Relaxed surfaces of In7AlP8 (F-43m)

Miller indices refer to the conventional cell with roughly a = 11.8 Å. A slab's termination, or an adsorbate's site, needn't be the most stable one. Unless it was free, the lattice is the bulk crystal's, which may come from another functional.

A (110) slab (2 Al, 14 In and 16 P atoms), relaxed in r2SCAN+rVV10 with the first 16 atoms held:
32
Lattice="8.2469 0 0 0 11.6628 0 0 0 20.6182" pbc="T T F"
Al 4.123 0 9.325
P 2.062 4.374 9.325
P 6.185 4.374 9.325
In 0 5.839 9.325
In 4.123 5.831 9.325
P 2.155 10.271 9.325
P 6.092 10.271 9.325
In 0 11.656 9.325
P 4.123 1.392 11.293
P 0 1.457 11.387
In 2.067 2.916 11.392
In 6.18 2.916 11.392
P 4.123 7.289 11.386
In 2.057 8.747 11.381
In 6.19 8.747 11.381
P 0 7.223 11.48
P 0 1.209 7.04
P 4.123 7.055 7.049
P 0 7.129 7.101
P 4.123 1.104 7.237
In 2.061 2.436 7.725
In 6.186 2.436 7.725
In 2.094 8.362 7.685
In 6.152 8.362 7.685
Al 0 5.388 12.933
In 4.123 5.41 13.048
In 0 11.227 13.048
In 4.123 11.214 13.018
P 1.946 4.258 13.583
P 6.3 4.258 13.583
P 2.061 9.96 13.663
P 6.186 9.96 13.663

A (110) slab (2 Al, 14 In and 16 P atoms), relaxed in r2SCAN+rVV10 with the first 16 atoms held:
32
Lattice="8.2469 0 0 0 11.6628 0 0 0 20.6182" pbc="T T F"
P 0 1.209 5.79
P 4.123 7.055 5.799
P 0 7.129 5.851
P 4.123 1.104 5.987
In 2.094 8.362 6.435
In 6.152 8.362 6.435
In 2.061 2.436 6.475
In 6.186 2.436 6.475
Al 4.123 0 8.075
P 2.062 4.374 8.075
P 6.185 4.374 8.075
In 0 5.839 8.075
In 4.123 5.831 8.075
P 2.155 10.271 8.075
P 6.092 10.271 8.075
In 0 11.656 8.075
P 4.123 1.41 10.038
P 4.123 7.337 10.142
P 0 1.458 10.17
In 2.065 2.943 10.236
In 6.182 2.943 10.236
P 0 7.268 10.225
In 2.055 8.812 10.248
In 6.192 8.812 10.248
Al 0 5.451 11.695
In 4.123 5.477 11.815
In 4.123 11.279 11.806
In 0 11.271 11.865
P 1.946 4.327 12.382
P 6.301 4.327 12.382
P 2.07 10.027 12.509
P 6.176 10.027 12.509

A (110) slab with H added as an adsorbate (2 Al, 1 H, 14 In and 16 P atoms), relaxed in r2SCAN+rVV10 with the first 16 atoms held:
33
Lattice="8.2469 0 0 0 11.6628 0 0 0 20.6182" pbc="T T F"
P 0 1.209 5.79
P 4.123 7.055 5.799
P 0 7.129 5.851
P 4.123 1.104 5.987
In 2.094 8.362 6.435
In 6.152 8.362 6.435
In 2.061 2.436 6.475
In 6.186 2.436 6.475
Al 4.123 0 8.075
P 2.062 4.374 8.075
P 6.185 4.374 8.075
In 0 5.839 8.075
In 4.123 5.831 8.075
P 2.155 10.271 8.075
P 6.092 10.271 8.075
In 0 11.656 8.075
P 4.096 1.412 10.057
P 0.026 1.449 10.187
In 6.181 2.893 10.171
P 4.126 7.242 10.191
P 0.013 7.305 10.186
In 2.118 8.789 10.213
In 6.142 8.784 10.24
In 2.068 3.013 10.27
Al 0.121 5.506 11.637
In 0.009 11.213 11.831
In 4.122 11.253 11.803
P 6.242 4.621 12.095
In 3.9 5.886 12.386
P 1.858 4.301 12.466
P 2.081 9.977 12.491
P 6.174 10 12.502
H 6.509 3.773 13.196

A (110) slab with H added as an adsorbate (2 Al, 1 H, 14 In and 16 P atoms), relaxed in r2SCAN+rVV10 with the first 16 atoms held:
33
Lattice="8.2469 0 0 0 11.6628 0 0 0 20.6182" pbc="T T F"
P 2.061 9.96 5.705
P 6.186 9.96 5.705
P 1.946 4.258 5.786
P 6.3 4.258 5.786
In 4.123 5.41 6.321
In 0 11.227 6.32
In 4.123 11.214 6.35
Al 0 5.388 6.435
P 0 7.223 7.889
P 0 1.457 7.981
In 2.067 2.916 7.977
In 6.18 2.916 7.977
P 4.123 7.289 7.982
In 2.057 8.747 7.987
In 6.19 8.747 7.987
P 4.123 1.392 8.075
P 2.163 10.322 9.994
P 6.084 10.322 9.994
In 0 0.044 10.146
Al 4.123 0.038 10.052
P 2.099 4.375 10.133
P 6.148 4.375 10.133
In 0 5.808 10.057
In 4.123 5.971 10.217
In 2.07 2.395 11.681
In 6.177 2.395 11.681
In 2.27 8.74 11.948
In 5.976 8.74 11.948
P 0 7.559 11.963
P 4.124 1.044 12.187
P 0 1.197 12.431
P 4.123 7.167 12.505
H 0 6.721 13.105

A (110) slab with H added as an adsorbate (2 Al, 1 H, 14 In and 16 P atoms, net moment 1 μB), relaxed in r2SCAN+rVV10 with the first 16 atoms held:
33
Lattice="8.2469 0 0 0 11.6628 0 0 0 20.6182" pbc="T T F"
P 2.061 9.96 5.705
P 6.186 9.96 5.705
P 1.946 4.258 5.786
P 6.3 4.258 5.786
In 4.123 5.41 6.321
In 0 11.227 6.32
In 4.123 11.214 6.35
Al 0 5.388 6.435
P 0 7.223 7.889
P 0 1.457 7.981
In 2.067 2.916 7.977
In 6.18 2.916 7.977
P 4.123 7.289 7.982
In 2.057 8.747 7.987
In 6.19 8.747 7.987
P 4.123 1.392 8.075
P 2.151 10.335 10.006
P 6.069 10.253 10.041
Al 4.155 0.019 10.054
In 8.189 0.018 10.147
P 2.104 4.389 10.102
P 6.161 4.371 10.112
In 8.245 5.81 10.052
In 4.156 5.958 10.212
In 2.062 2.429 11.664
In 6.172 2.423 11.697
In 2.243 8.51 11.708
P 8.171 7.538 11.949
P 4.114 1.081 12.164
In 5.945 8.963 12.299
P 0 1.228 12.414
P 4.117 7.137 12.485
H 0.128 6.682 13.06

A (110) slab with H added as an adsorbate (2 Al, 1 H, 14 In and 16 P atoms, net moment 1 μB), relaxed in r2SCAN+rVV10 with the first 16 atoms held:
33
Lattice="8.2469 0 0 0 11.6628 0 0 0 20.6182" pbc="T T F"
P 2.061 9.96 5.705
P 6.186 9.96 5.705
P 1.946 4.258 5.786
P 6.3 4.258 5.786
In 4.123 5.41 6.321
In 0 11.227 6.32
In 4.123 11.214 6.35
Al 0 5.388 6.435
P 0 7.223 7.889
P 0 1.457 7.981
In 2.067 2.916 7.977
In 6.18 2.916 7.977
P 4.123 7.289 7.982
In 2.057 8.747 7.987
In 6.19 8.747 7.987
P 4.123 1.392 8.075
P 2.142 10.3 10.045
P 6.128 10.321 10.033
Al 4.123 11.625 9.992
P 2.058 4.309 10.117
P 6.188 4.405 10.077
In 0.049 5.864 10.111
In 0.041 0.118 10.187
In 4.072 5.859 10.172
In 6.315 2.528 11.712
In 2.087 8.408 11.709
In 6.157 8.411 11.671
P 4.043 1.421 11.87
In 1.89 2.957 12.327
P 8.242 7.182 12.31
P 4.127 7.143 12.398
P 8.236 1.211 12.496
H 4.248 0.526 12.952

A (110) slab with H added as an adsorbate (2 Al, 1 H, 14 In and 16 P atoms, net moment 1 μB), relaxed in r2SCAN+rVV10 with the first 16 atoms held:
33
Lattice="8.2469 0 0 0 11.6628 0 0 0 20.6182" pbc="T T F"
P 0 1.209 5.79
P 4.123 7.055 5.799
P 0 7.129 5.851
P 4.123 1.104 5.987
In 2.094 8.362 6.435
In 6.152 8.362 6.435
In 2.061 2.436 6.475
In 6.186 2.436 6.475
Al 4.123 0 8.075
P 2.062 4.374 8.075
P 6.185 4.374 8.075
In 0 5.839 8.075
In 4.123 5.831 8.075
P 2.155 10.271 8.075
P 6.092 10.271 8.075
In 0 11.656 8.075
P 4.161 1.411 10.038
P 4.129 7.362 10.127
P 8.229 1.447 10.192
In 2.07 2.874 10.17
P 0.002 7.218 10.215
In 6.233 8.809 10.237
In 6.204 3.001 10.263
In 2.015 8.803 10.257
In 4.132 11.259 11.784
In 4.303 5.562 11.857
In 8.243 11.246 11.881
P 1.951 4.635 12.009
Al 8.088 5.884 12.212
P 6.322 4.289 12.454
P 2.081 10.026 12.512
P 6.173 10.001 12.508
H 8.201 6.808 13.496

A (110) slab with H added as an adsorbate (2 Al, 1 H, 14 In and 16 P atoms, net moment 1 μB), relaxed in r2SCAN+rVV10 with the first 16 atoms held:
33
Lattice="8.2469 0 0 0 11.6628 0 0 0 20.6182" pbc="T T F"
P 0 1.209 5.79
P 4.123 7.055 5.799
P 0 7.129 5.851
P 4.123 1.104 5.987
In 2.094 8.362 6.435
In 6.152 8.362 6.435
In 2.061 2.436 6.475
In 6.186 2.436 6.475
Al 4.123 0 8.075
P 2.062 4.374 8.075
P 6.185 4.374 8.075
In 0 5.839 8.075
In 4.123 5.831 8.075
P 2.155 10.271 8.075
P 6.092 10.271 8.075
In 0 11.656 8.075
P 4.126 1.336 10.071
P 0.011 1.49 10.147
In 2.112 2.935 10.217
In 6.139 2.921 10.237
P 0.024 7.285 10.228
P 4.094 7.315 10.164
In 6.172 8.746 10.172
In 2.082 8.876 10.274
Al 8.245 5.44 11.668
In 4.116 5.437 11.829
In 0.121 11.343 11.87
P 6.08 10.381 12.113
In 3.881 0.125 12.349
P 1.931 4.304 12.372
P 6.308 4.317 12.375
P 2.072 10.016 12.554
H 4.057 1.246 13.65

A (310) slab (6 Al, 42 In and 48 P atoms), relaxed in r2SCAN+rVV10:
96
Lattice="11.6628 0 0 0 18.4406 0 0 0 25.4089" pbc="T T F"
P 6.566 0.732 7.251
P 6.62 9.677 7.463
In 9.208 5.001 7.74
P 5.093 11.292 7.737
In 9.321 14.077 7.733
P 4.989 2.221 7.75
P 10.168 2.712 7.85
P 10.396 11.863 7.998
In 11.273 6.781 8.427
In 11.254 15.952 8.447
In 6.122 17.067 8.518
P 1.666 5.426 8.722
Al 6.042 7.826 8.735
P 1.556 14.487 8.845
P 7.154 14.789 8.873
In 8.518 1.17 8.96
P 7.079 5.715 8.977
In 8.64 10.334 8.988
In 3.39 1.133 9.333
In 3.343 10.375 9.273
In 0.019 3.681 9.691
In 5.779 3.604 9.844
In 5.805 12.769 9.792
Al 0.026 12.858 9.761
P 10.055 17.67 9.862
P 10.101 8.415 9.951
P 4.263 8.199 10.147
P 4.361 17.457 10.261
P 1.453 1.842 10.744
P 1.415 11.116 10.724
In 2.72 6.276 10.836
In 2.779 15.478 10.8
In 8.652 15.72 10.839
In 8.679 6.506 10.926
P 7.161 1.792 11.049
P 7.279 11.09 11.003
P 10.233 13.786 11.54
In 11.587 0.032 11.733
P 4.362 4.549 11.748
P 10.262 4.641 11.713
P 4.411 13.74 11.705
In 11.639 9.255 11.791
Al 5.774 0.019 11.929
In 5.783 9.264 11.954
P 1.398 16.599 12.614
In 2.915 2.699 12.695
In 8.746 2.833 12.714
P 1.337 7.295 12.723
In 2.941 11.912 12.664
In 8.772 12.061 12.745
P 7.169 16.678 12.686
P 7.229 7.374 12.795
Al 11.605 5.513 13.48
In 11.614 14.709 13.455
In 5.807 14.718 13.617
P 4.431 0.891 13.696
P 10.193 0.983 13.661
In 5.756 5.501 13.675
P 10.242 10.233 13.704
P 4.402 10.187 13.869
P 1.33 3.74 14.36
P 1.447 12.882 14.406
In 2.848 17.467 14.483
In 2.82 8.253 14.57
In 8.61 8.494 14.609
In 8.551 17.697 14.573
P 7.285 3.691 14.665
P 7.246 12.857 14.685
P 10.193 6.516 15.148
P 10.094 15.773 15.262
P 4.224 6.303 15.547
P 4.269 15.558 15.458
In 11.611 1.928 15.565
Al 5.858 11.114 15.648
In 11.637 11.204 15.617
In 5.85 1.852 15.718
In 9.221 4.399 16.076
In 9.174 13.598 16.136
In 2.686 4.362 16.448
In 2.809 13.639 16.421
P 1.247 18.258 16.432
P 1.323 9.184 16.536
P 7.387 9.486 16.564
P 7.498 0.106 16.687
Al 0.211 16.147 16.674
In 0.291 6.906 16.891
In 5.423 8.021 16.962
In 5.441 17.192 16.982
P 4.565 12.11 17.411
P 4.337 2.82 17.559
In 3.376 0.531 17.669
P 10.82 3.311 17.659
In 3.49 9.896 17.676
P 10.924 12.681 17.672
P 0.789 14.296 17.946
P 0.735 4.801 18.158

A (210) slab (4 Al, 28 In and 32 P atoms), relaxed in r2SCAN+rVV10 with the first 28 atoms held:
64
Lattice="11.6628 0 0 -5.8314 13.0394 0 0 0 24.7709" pbc="T T F"
In 2.916 0.003 10.423
In -0.007 6.52 10.429
In 5.839 6.52 10.429
In 2.916 13.036 10.436
P 4.439 11.054 10.993
P 7.223 4.475 11.111
P 1.457 4.563 11.081
P -1.457 11.083 11.081
In 0 2.608 11.733
Al 5.831 2.608 11.733
In -2.916 9.121 11.73
In 2.916 9.134 11.737
P 1.457 0.652 12.385
P 7.223 0.74 12.356
P 4.374 7.172 12.386
P -1.392 7.201 12.474
In 2.916 5.213 13.044
In 8.747 5.219 13.031
In 0.007 11.736 13.037
In 5.824 11.736 13.037
P 4.439 3.23 13.601
P -1.457 3.26 13.689
P 1.392 9.691 13.719
P -4.374 9.779 13.689
In 2.916 1.31 14.344
In 8.747 1.297 14.338
Al 0 7.824 14.341
In 5.831 7.824 14.341
In 11.255 0.294 7.144
In 5.616 0.439 7.315
P -2.293 10.629 7.423
P 3.847 10.553 7.542
P 4.575 5.955 8.231
P 2.123 11.897 8.218
P -1.373 6.008 8.293
In -2.616 8.227 8.293
In 3.339 8.154 8.312
P -3.96 11.845 8.363
In -0.025 10.561 9.048
Al 5.809 10.509 9.167
In 3.372 4.127 9.472
In 9.126 4.092 9.456
P 10.341 1.885 9.616
P 4.591 1.923 9.782
P 1.341 8.515 9.767
P 7.076 8.588 9.804
P -1.599 12.305 14.986
P 4.221 12.334 14.968
P 1.491 6.021 15.068
P 7.417 5.878 15.16
In 6.282 3.588 15.338
In 0.291 3.773 15.485
In 2.914 10.227 15.669
In -3.009 10.293 15.755
P -0.948 8.784 16.347
Al -5.594 12.706 16.299
P 1.446 1.706 16.454
In 0.374 12.526 16.497
P 7.464 1.727 16.565
P 5.012 8.996 16.567
In -1.826 5.999 16.665
P 0.686 10.038 17.333
P 6.514 10.574 17.265
In 2.553 7.501 17.604

A (211) slab (5 Al, 35 In and 40 P atoms), relaxed in r2SCAN+rVV10 with the first 32 atoms held:
80
Lattice="8.2469 0 0 0 20.2006 0 0 0 25.0619" pbc="T T F"
In 2.057 0.004 10.75
In 6.19 0.004 10.75
P 2.155 2.563 10.693
P 6.092 2.563 10.693
In 2.067 10.096 10.744
In 6.18 10.096 10.744
P 2.062 12.626 10.747
P 6.185 12.626 10.747
In 0 6.734 11.937
In 4.123 6.738 11.931
P 0 9.258 11.937
Al 0 16.834 11.937
In 4.123 16.83 11.943
P 0 19.245 11.937
P 4.123 19.359 11.938
P 4.123 9.297 12.045
In 2.057 3.363 13.125
In 6.19 3.363 13.125
P 2.061 5.892 13.127
P 6.186 5.892 13.127
In 2.067 13.471 13.131
In 6.18 13.471 13.131
P 1.969 16.03 13.074
P 6.278 16.03 13.074
In 0 0.004 14.312
In 4.123 0 14.318
P 4.123 2.524 14.318
In 0 10.096 14.324
Al 4.123 10.1 14.318
P 4.123 12.511 14.318
P 0 12.626 14.319
P 0 2.563 14.425
P 7.168 2.775 7.135
P 5.168 12.777 7.108
P 7.4 12.571 7.221
P 4.928 2.772 7.315
In 2.098 6.58 7.473
In 1.946 16.659 7.519
In 8.103 0.531 7.709
In 4.114 10.59 7.699
In 4.107 0.476 7.771
Al 8.051 10.443 7.863
P 1.912 9.419 8.235
P 1.969 19.462 8.249
P 6.157 9.12 8.327
P 6.132 19.25 8.319
In 6.185 6.629 8.932
In 6.164 16.803 8.99
In 8.191 3.421 9.514
P 3.946 5.795 9.522
P 0.23 5.954 9.484
In 4.185 13.505 9.494
In 8.208 13.516 9.544
P 3.886 16.042 9.476
Al 4.203 3.418 9.582
P 0.171 16.082 9.666
P 2.175 9.135 15.35
P 6.071 9.134 15.349
P 2.064 19.193 15.475
P 6.182 19.19 15.473
In 2.074 6.449 15.636
In 6.175 6.448 15.642
In 2.028 16.514 15.614
In 6.21 16.512 15.622
Al 0.005 3.556 16.695
In 4.116 3.568 16.741
In 0.005 13.591 16.781
In 4.116 13.57 16.769
P 0.003 5.879 16.934
P 4.117 16.067 16.94
P 4.122 6.059 17.031
P 8.246 16.09 17.03
In 1.99 0.778 17.093
In 6.254 0.774 17.093
In 2.119 10.797 17.104
In 6.125 10.795 17.103
P 1.922 2.911 18.079
P 6.322 2.912 18.064
P 6.187 12.842 18.248
P 2.057 12.837 18.26
